Relaxed crystal structures

Sr3Y2Ge3O12 (Ia-3d), relaxed in HSE06:
{"group": "Ia-3d", "cell": {"a": 13.111}, "sites": [["Sr", "24c", 0.125, 0, 0.25], ["Y", "16a", 0, 0, 0], ["Ge", "24d", 0.375, 0, 0.25], ["O", "96h", 0.0394, 0.0511, 0.659]]}

GePN3 (P21), relaxed in HSE06:
{"group": "P2_1", "cell": {"a": 5.367, "b": 4.757, "c": 5.388, "beta": 119.53}, "sites": [["Ge", "2a", 0.1823, 0, 0.1918], ["P", "2a", 0.491, 0.5111, 0.1566], ["N", "2a", 0.1738, 0.634, 0.0788], ["N", "2a", 0.272, 0.0897, 0.5394], ["N", "2a", 0.4274, 0.1692, 0.0736]]}

GePN3 (Cc), relaxed in HSE06:
{"group": "Cc", "cell": {"a": 9.327, "b": 5.394, "c": 4.777, "beta": 88.66}, "sites": [["Ge", "4a", 0.177, 0.169, 0.28], ["P", "4a", 0.8484, 0.1583, 0.2614], ["N", "4a", 0.2274, 0.1442, 0.6475], ["N", "4a", 0.802, 0.1067, 0.5989], ["N", "4a", 1.0021, 0.244, 0.1901]]}

Sr3Sc2Ge3O12 (Ia-3d), relaxed in HSE06:
{"group": "Ia-3d", "cell": {"a": 12.809}, "sites": [["Sr", "24c", 0.125, 0, 0.25], ["Sc", "16a", 0, 0, 0], ["Ge", "24d", 0.375, 0, 0.25], ["O", "96h", 0.0384, 0.0475, 0.6535]]}

BaGa2GeSe6 (P1), relaxed in HSE06:
{"group": "P1", "cell": {"a": 6.562, "b": 6.616, "c": 6.729, "alpha": 99.21, "beta": 102.35, "gamma": 98.79}, "sites": [["Ba", "1a", 0, 0, 0], ["Ga", "1a", 0.5529, 0.4065, 0.8495], ["Ga", "1a", 0.8151, 0.546, 0.4324], ["Ge", "1a", 0.397, 0.8349, 0.5758], ["Se", "1a", 0.1336, 0.6129, 0.3008], ["Se", "1a", 0.2628, 0.1475, 0.6118], ["Se", "1a", 0.4534, 0.7465, 0.9064], ["Se", "1a", 0.5971, 0.2702, 0.1619], ["Se", "1a", 0.724, 0.8892, 0.4827], ["Se", "1a", 0.8923, 0.461, 0.7704]]}

CaZnGe2O6 (C2/c), relaxed in HSE06:
{"group": "C2/c", "cell": {"a": 10.194, "b": 9.03, "c": 5.449, "beta": 105.48}, "sites": [["Ca", "4e", 0, 0.199, 0.25], ["Zn", "4e", 0, 0.5927, 0.25], ["Ge", "8f", 0.2151, 0.0974, 0.7746], ["O", "8f", 0.1094, 0.408, 0.1341], ["O", "8f", 0.1363, 0.26, 0.6578], ["O", "8f", 0.1426, 0.0291, 0.0171]]}

BaGa2GeS6 (P1), relaxed in HSE06:
{"group": "P1", "cell": {"a": 6.263, "b": 6.3, "c": 6.429, "alpha": 99.5, "beta": 102.74, "gamma": 99.08}, "sites": [["Ba", "1a", 0, 0, 0], ["Ga", "1a", 0.2029, 0.472, 0.581], ["Ga", "1a", 0.4636, 0.6089, 0.1671], ["Ge", "1a", 0.6184, 0.1844, 0.4401], ["S", "1a", 0.1295, 0.5555, 0.2472], ["S", "1a", 0.2969, 0.1329, 0.5304], ["S", "1a", 0.4235, 0.7403, 0.8565], ["S", "1a", 0.5644, 0.2728, 0.1162], ["S", "1a", 0.7471, 0.8741, 0.4067], ["S", "1a", 0.8849, 0.4063, 0.7077]]}

BaGa2GeS6 (P1), relaxed in HSE06:
{"group": "P1", "cell": {"a": 12.58, "b": 6.351, "c": 6.346, "alpha": 100.88, "beta": 100.67, "gamma": 99.62}, "sites": [["Ba", "1a", 0, 0, 0], ["Ba", "1a", 0.5021, 0.0032, 0.0032], ["Ga", "1a", 0.0977, 0.465, 0.6011], ["Ge", "1a", 0.597, 0.4488, 0.5982], ["Ga", "1a", 0.2306, 0.6014, 0.1805], ["Ga", "1a", 0.7391, 0.5898, 0.1869], ["Ge", "1a", 0.305, 0.1748, 0.449], ["Ga", "1a", 0.8106, 0.1799, 0.4549], ["S", "1a", 0.0651, 0.5393, 0.2645], ["S", "1a", 0.5684, 0.5467, 0.2793], ["S", "1a", 0.1463, 0.1253, 0.5469], ["S", "1a", 0.6401, 0.1247, 0.5509], ["S", "1a", 0.2178, 0.7291, 0.8702], ["S", "1a", 0.7002, 0.7199, 0.8678], ["S", "1a", 0.2871, 0.2701, 0.13], ["S", "1a", 0.7743, 0.2517, 0.1165], ["S", "1a", 0.3717, 0.8712, 0.417], ["S", "1a", 0.8732, 0.8621, 0.4098], ["S", "1a", 0.4386, 0.4087, 0.7208], ["S", "1a", 0.9419, 0.4053, 0.7329]]}
